Relaxed surfaces of Dy6BiO12 (R-3)

Miller indices refer to the conventional cell with roughly a = 10.0 Å, c = 9.4 Å. A slab's termination, or an adsorbate's site, needn't be the most stable one. Unless it was free, the lattice is the bulk crystal's, which may come from another functional.

A (0001) slab (6 Bi, 36 Dy and 72 O atoms), relaxed in RPBE:
114
Lattice="10.0219 0 0 -0.0319 17.5254 0 0 0 23.8029" pbc="T T F"
O 9.363 3.928 7.796
O 1.851 6.28 7.788
O 8.588 7.294 7.798
O 4.336 12.691 7.796
O 6.846 15.043 7.788
O 3.561 16.057 7.798
O 6.197 1.323 8.181
O 2.95 2.613 8.169
O 5.68 4.799 8.163
O 1.17 10.085 8.181
O 7.945 11.376 8.169
O 0.653 13.561 8.163
Dy 4.081 0.692 8.621
Dy 7.261 3.304 8.619
Dy 3.458 4.761 8.616
Bi 9.942 5.834 8.632
Dy 9.076 9.454 8.621
Dy 2.234 12.067 8.619
Dy 8.453 13.523 8.616
Bi 4.915 14.597 8.632
Dy 0.805 2.343 8.982
Dy 6.5 6.809 8.993
Dy 2.481 8.327 9.004
Dy 5.8 11.106 8.982
Dy 1.473 15.572 8.993
Dy 7.476 17.09 9.004
O 1.893 0.282 9.266
O 8.702 1.556 9.252
O 4.187 6.874 9.284
O 6.888 9.044 9.266
O 3.675 10.319 9.252
O 9.182 15.637 9.284
O 1.166 4.46 9.844
O 6.161 13.222 9.844
O 8.146 5.427 9.853
O 0.47 7.598 9.854
O 3.119 14.189 9.853
O 5.465 16.36 9.854
O 4.236 1.156 10.84
O 6.79 3.182 10.842
O 3.768 4.391 10.843
O 9.231 9.918 10.84
O 1.764 11.945 10.842
O 8.763 13.154 10.843
O 0.692 1.968 11.215
O 6.233 7.084 11.226
O 2.85 8.449 11.237
O 5.687 10.73 11.215
O 1.207 15.847 11.226
O 7.845 17.212 11.237
Dy 2.211 0.366 11.692
Dy 8.465 1.808 11.711
Dy 4.1 6.554 11.696
Dy 7.206 9.129 11.692
Dy 3.438 10.571 11.711
Dy 9.095 15.317 11.696
Bi 4.931 2.912 11.901
Bi 9.926 11.674 11.901
Dy 1.396 4.015 12.092
Dy 7.65 5.457 12.111
Dy 0.734 8.032 12.107
Dy 6.391 12.778 12.092
Dy 2.623 14.22 12.111
Dy 5.729 16.795 12.107
O 9.169 3.856 12.588
O 1.984 6.137 12.566
O 8.623 7.502 12.577
O 4.143 12.619 12.588
O 6.979 14.899 12.566
O 3.596 16.265 12.577
O 6.093 1.432 12.96
O 3.071 2.641 12.961
O 5.625 4.668 12.963
O 1.066 10.195 12.96
O 8.066 11.404 12.961
O 0.598 13.43 12.963
O 4.364 6.988 13.949
O 9.359 15.751 13.949
O 1.715 0.397 13.95
O 8.695 1.364 13.959
O 6.71 9.159 13.95
O 3.668 10.127 13.959
O 7.968 5.542 14.537
O 0.647 7.712 14.519
O 2.942 14.304 14.537
O 5.642 16.475 14.519
O 1.159 4.267 14.551
O 6.155 13.03 14.551
Dy 9.056 3.481 14.821
Dy 2.353 6.259 14.799
Dy 8.356 7.777 14.81
Dy 4.029 12.243 14.821
Dy 7.348 15.021 14.799
Dy 3.329 16.54 14.81
Dy 6.403 1.063 15.187
Dy 2.6 2.519 15.184
Dy 5.78 5.132 15.182
Bi 4.914 8.752 15.171
Dy 1.376 9.825 15.187
Dy 7.595 11.282 15.184
Dy 0.753 13.894 15.182
Bi 9.909 17.515 15.171
O 4.181 1.025 15.64
O 6.911 3.21 15.634
O 3.664 4.501 15.622
O 9.176 9.788 15.64
O 1.885 11.973 15.634
O 8.659 13.263 15.622
O 0.498 1.896 16.007
O 6.268 7.292 16.005
O 2.983 8.306 16.015
O 5.493 10.658 16.007
O 1.242 16.055 16.005
O 7.978 17.069 16.015

A (0001) slab with N added as an adsorbate (6 Bi, 36 Dy, 1 N and 72 O atoms), relaxed in RPBE with the first 70 atoms held:
115
Lattice="10.0219 0 0 -0.0319 17.5254 0 0 0 23.8029" pbc="T T F"
O 9.363 3.928 6.546
O 1.851 6.28 6.538
O 8.588 7.294 6.548
O 4.336 12.691 6.546
O 6.846 15.043 6.538
O 3.561 16.057 6.548
O 6.197 1.323 6.931
O 2.95 2.613 6.919
O 5.68 4.799 6.913
O 1.17 10.085 6.931
O 7.945 11.376 6.919
O 0.653 13.561 6.913
Dy 4.081 0.692 7.371
Dy 7.261 3.304 7.369
Dy 3.458 4.761 7.366
Bi 9.942 5.834 7.382
Dy 9.076 9.454 7.371
Dy 2.234 12.067 7.369
Dy 8.453 13.523 7.366
Bi 4.915 14.597 7.382
Dy 0.805 2.343 7.732
Dy 6.5 6.809 7.743
Dy 5.8 11.106 7.732
Dy 1.473 15.572 7.743
Dy 2.481 8.327 7.754
Dy 7.476 17.09 7.754
O 1.893 0.282 8.016
O 8.702 1.556 8.002
O 4.187 6.874 8.034
O 6.888 9.044 8.016
O 3.675 10.319 8.002
O 9.182 15.637 8.034
O 1.166 4.46 8.594
O 8.146 5.427 8.603
O 0.47 7.598 8.604
O 6.161 13.222 8.594
O 3.119 14.189 8.603
O 5.465 16.36 8.604
O 4.236 1.156 9.59
O 6.79 3.182 9.592
O 3.768 4.391 9.593
O 9.231 9.918 9.59
O 1.764 11.945 9.592
O 8.763 13.154 9.593
O 0.692 1.968 9.965
O 6.233 7.084 9.976
O 2.85 8.449 9.987
O 5.687 10.73 9.965
O 1.207 15.847 9.976
O 7.845 17.212 9.987
Dy 2.211 0.366 10.442
Dy 4.1 6.554 10.446
Dy 7.206 9.129 10.442
Dy 9.095 15.317 10.446
Dy 8.465 1.808 10.461
Dy 3.438 10.571 10.461
Bi 4.931 2.912 10.651
Bi 9.926 11.674 10.651
Dy 1.396 4.015 10.842
Dy 6.391 12.778 10.842
Dy 7.65 5.457 10.861
Dy 0.734 8.032 10.857
Dy 2.623 14.22 10.861
Dy 5.729 16.795 10.857
O 9.169 3.856 11.338
O 1.984 6.137 11.316
O 8.623 7.502 11.327
O 4.143 12.619 11.338
O 6.979 14.899 11.316
O 3.596 16.265 11.327
O 6.08 1.434 11.712
O 3.087 2.675 11.748
O 5.641 4.636 11.73
O 1.058 10.22 11.724
O 8.093 11.459 11.742
O 0.564 13.498 11.783
O 1.732 0.37 12.631
O 4.369 6.975 12.696
O 6.732 9.183 12.722
O 3.682 10.093 12.692
O 8.609 1.242 12.896
O 9.2 15.798 13.001
O 0.645 7.718 13.248
O 1.109 4.279 13.334
O 7.982 5.548 13.279
O 6.229 12.934 13.333
O 3.024 14.337 13.34
O 5.762 16.537 13.438
Dy 8.398 7.733 13.547
Dy 7.143 14.904 13.512
Dy 9.028 3.565 13.57
Dy 2.326 6.246 13.551
Dy 4.046 12.187 13.57
Dy 3.406 16.57 13.566
Bi 0.127 0.046 13.868
Dy 6.21 1.266 13.886
Bi 4.853 8.699 13.947
Dy 7.441 11.009 13.875
Dy 2.628 2.703 13.983
Dy 5.781 5.174 13.959
Dy 1.334 9.806 13.962
Dy 0.998 13.89 13.959
O 4.118 1.093 14.358
O 6.893 3.248 14.44
O 3.694 4.563 14.429
O 9.154 9.786 14.419
O 1.911 11.961 14.382
O 0.528 1.877 14.827
O 6.26 7.313 14.772
O 2.939 8.28 14.783
O 5.418 10.59 14.794
O 1.36 16.117 14.79
O 8.76 13.421 14.99
O 7.539 14.795 16.096
N 8.402 13.904 16.179

A (0001) slab (8 Bi, 48 Dy and 96 O atoms), relaxed in r2SCAN:
152
Lattice="9.7755 0 0 -0.0875 17.3655 0 0 0 26.728" pbc="T T F"
O 9.129 3.911 7.757
O 1.819 6.236 7.789
O 8.35 7.208 7.759
O 4.198 12.594 7.757
O 6.663 14.919 7.789
O 3.419 15.89 7.759
O 5.517 4.796 8.106
O 0.586 13.478 8.106
O 6.126 1.336 8.225
O 2.871 2.588 8.16
O 1.195 10.019 8.225
O 7.715 11.271 8.16
Dy 3.936 0.655 8.597
Dy 7.086 3.397 8.598
Dy 3.351 4.698 8.581
Bi 9.681 5.782 8.582
Dy 8.78 9.338 8.597
Dy 2.154 12.08 8.598
Dy 8.195 13.381 8.581
Bi 4.749 14.464 8.582
Dy 0.773 2.329 8.899
Dy 6.332 6.752 8.932
Dy 5.617 11.012 8.899
Dy 1.401 15.435 8.932
Dy 2.4 8.192 9.003
Dy 7.244 16.875 9.003
O 1.839 0.273 9.249
O 8.383 1.536 9.196
O 6.683 8.955 9.249
O 3.452 10.219 9.196
O 4.077 6.786 9.376
O 8.921 15.469 9.376
O 1.095 4.423 9.758
O 7.906 5.367 9.776
O 0.391 7.531 9.761
O 5.939 13.106 9.758
O 2.974 14.05 9.776
O 5.235 16.214 9.761
O 4.135 1.116 10.773
O 6.56 3.227 10.796
O 3.566 4.284 10.783
O 8.979 9.799 10.773
O 1.628 11.909 10.796
O 8.41 12.967 10.783
O 0.591 1.949 11.101
O 5.435 10.632 11.101
O 6.011 7.035 11.185
O 2.707 8.372 11.208
O 1.079 15.718 11.185
O 7.551 17.054 11.208
Dy 2.108 0.425 11.6
Dy 8.167 1.804 11.64
Dy 6.952 9.108 11.6
Dy 3.235 10.487 11.64
Dy 3.869 6.422 11.675
Dy 8.713 15.105 11.675
Bi 4.733 2.869 11.812
Bi 9.577 11.552 11.812
Dy 1.315 3.954 11.982
Dy 7.36 5.304 12.013
Dy 0.613 7.987 11.973
Dy 6.159 12.637 11.982
Dy 2.429 13.987 12.013
Dy 5.457 16.669 11.973
O 1.787 6.068 12.413
O 8.254 7.38 12.378
O 6.631 14.75 12.413
O 3.323 16.063 12.378
O 8.893 3.814 12.472
O 3.961 12.497 12.472
O 5.293 4.623 12.845
O 0.362 13.306 12.845
O 5.902 1.484 12.853
O 2.946 2.504 12.857
O 0.971 10.166 12.853
O 7.79 11.186 12.857
O 1.586 0.343 13.871
O 8.406 1.363 13.875
O 4.084 6.906 13.883
O 6.43 9.025 13.871
O 3.475 10.045 13.875
O 8.928 15.589 13.883
O 1.122 4.149 14.35
O 7.59 5.461 14.315
O 0.484 7.715 14.256
O 5.966 12.832 14.35
O 2.658 14.144 14.315
O 5.328 16.398 14.256
Dy 2.017 6.225 14.715
Dy 8.062 7.575 14.746
Dy 6.861 14.908 14.715
Dy 3.13 16.257 14.746
Dy 8.764 3.542 14.755
Dy 3.832 12.225 14.755
Bi 4.644 8.66 14.916
Bi 9.488 17.343 14.916
Dy 6.142 1.042 15.088
Dy 2.424 2.421 15.128
Dy 5.508 5.107 15.052
Dy 1.21 9.725 15.088
Dy 7.268 11.104 15.128
Dy 0.576 13.79 15.052
O 6.669 3.157 15.52
O 3.366 4.494 15.543
O 1.738 11.84 15.52
O 8.21 13.176 15.543
O 3.942 0.897 15.627
O 8.786 9.58 15.627
O 5.811 7.245 15.945
O 2.817 8.302 15.932
O 0.879 15.928 15.945
O 7.661 16.985 15.932
O 0.397 1.73 15.955
O 5.241 10.413 15.955
O 8.986 3.998 16.967
O 1.471 6.162 16.952
O 8.282 7.106 16.97
O 4.054 12.681 16.967
O 6.315 14.845 16.952
O 3.351 15.788 16.97
O 5.3 4.743 17.351
O 0.368 13.426 17.351
O 5.925 1.31 17.532
O 2.694 2.574 17.479
O 0.994 9.993 17.532
O 7.538 11.256 17.479
Dy 6.977 3.337 17.725
Dy 2.045 12.02 17.725
Dy 3.759 0.517 17.829
Dy 3.044 4.777 17.796
Dy 8.603 9.2 17.829
Dy 7.888 13.46 17.796
Dy 0.597 2.191 18.13
Bi 9.472 5.747 18.146
Dy 6.026 6.831 18.147
Dy 2.291 8.132 18.13
Dy 5.441 10.874 18.13
Bi 4.54 14.43 18.146
Dy 1.094 15.513 18.147
Dy 7.135 16.815 18.13
O 8.182 1.51 18.503
O 3.25 10.193 18.503
O 1.661 0.258 18.567
O 3.86 6.733 18.622
O 6.505 8.941 18.567
O 8.704 15.416 18.622
O 7.557 5.293 18.939
O 2.626 13.976 18.939
O 1.027 4.321 18.969
O 0.247 7.618 18.971
O 5.871 13.004 18.969
O 5.091 16.3 18.971

A (21-31) slab (4 Bi, 24 Dy and 48 O atoms), relaxed in r2SCAN:
76
Lattice="6.5179 0 0 2.938 13.21 0 0 0 26.511" pbc="T T F"
O 2.948 9.267 7.747
O 6.183 7.379 7.767
O 6.057 11.448 7.905
O 3.027 5.761 7.983
O 2.963 1.618 8.17
O 3.184 13.158 8.151
Dy 7.106 9.548 8.459
Dy 7.395 13.052 8.598
Dy 3.865 3.883 8.743
Bi 1.007 1.767 8.796
Dy 7.576 5.939 8.844
Dy 4.138 7.456 8.846
Dy 4.02 11.101 8.783
O 5.493 2.222 9.011
O 1.584 3.74 9.165
O 5.426 5.578 9.28
O 8.299 11.064 9.463
O 5.23 9.341 9.587
O 1.793 7.945 9.656
O 4.19 0.069 10.693
O 1.135 1.534 10.81
O 3.992 3.89 10.893
O 4.091 11.549 10.927
O 7.768 5.644 11.155
O 3.955 7.19 11.162
Dy 5.198 1.947 11.477
Dy 5.46 5.532 11.644
Bi 1.975 7.564 11.749
Dy 8.44 11.562 11.685
Dy 1.967 3.499 11.816
Dy 4.952 9.57 11.805
Dy 5.229 13.105 11.996
O 6.455 7.83 12.217
O 2.663 9.459 12.25
O 6.401 11.201 12.442
O 6.326 3.554 12.494
O 6.239 0.309 12.726
O 3.306 1.819 12.696
O 5.127 5.678 13.815
O 2.194 7.188 13.785
O 2.107 3.944 14.017
O 4.971 9.506 14.069
O 8.708 11.248 14.261
O 4.917 12.878 14.294
Dy 6.142 7.603 14.515
Dy 6.466 3.999 14.695
Dy 6.419 11.138 14.706
Dy 2.931 9.146 14.826
Bi 9.396 13.144 14.762
Dy 2.973 1.966 14.867
Dy 3.235 5.55 15.034
O 4.478 0.307 15.349
O 0.665 1.853 15.356
O 4.441 3.607 15.618
O 7.28 9.159 15.584
O 7.298 5.964 15.701
O 4.244 7.429 15.818
O 6.141 11.367 16.924
O 3.06 12.762 16.855
O 3.073 9.644 17.048
O 3.007 1.92 17.231
O 6.85 3.758 17.346
O 2.941 5.275 17.5
Dy 4.295 0.041 17.665
Dy 0.858 1.558 17.667
Bi 7.426 5.73 17.715
Dy 7.352 9.607 17.728
Dy 4.568 3.615 17.768
Dy 3.976 7.656 17.913
Dy 4.265 11.16 18.052
O 5.471 5.88 18.341
O 8.188 7.55 18.36
O 5.406 1.737 18.528
O 5.314 9.26 18.606
O 2.25 0.119 18.744
O 8.423 11.441 18.764

A (10-11) slab (2 Bi, 12 Dy and 24 O atoms, net moment 2 μB), relaxed in r2SCAN with the first 14 atoms held:
38
Lattice="6.4372 0 0 0.904 6.4549 0 0 0 27.7201" pbc="T T F"
Dy 2.032 6.317 11.52
O 5.133 0.499 12.027
Dy 5.194 4.807 12.114
O 3.13 4.79 12.852
Dy 1.779 2.998 13.117
O 5.94 3.149 13.581
O 0.83 0.7 13.709
Bi 5.254 1.198 14.011
O 3.241 1.696 14.312
O 5.472 5.702 14.441
Dy 3.196 5.854 14.905
O 1.845 4.062 15.169
Dy 6.218 4.045 15.908
O 5.375 1.898 15.994
Bi 6.991 6.348 7.618
O 4.115 0.229 8.022
O 6.588 4.382 8.157
O 2.938 2.972 8.78
Dy 4.398 4.544 8.784
O 6.54 0.771 9.466
Dy 0.949 2.949 9.724
Dy 4.025 1.372 10.069
O 5.179 3.269 10.367
O 3.942 5.797 10.43
O 2.163 1.833 11.268
O 0.921 4.389 11.399
Dy 3.033 2.602 16.496
O 1.957 0.611 16.719
O 4.085 4.523 16.663
O 6.343 5.551 17.644
Dy 6.489 1.037 17.812
O 1.093 3.028 17.791
Dy 4.118 6.053 18.24
O 4.234 1.576 18.299
Dy 0.797 4.519 19.267
O 2.133 6.135 19.257
O 5.116 4.856 20.166
O 5.702 3.986 20.974
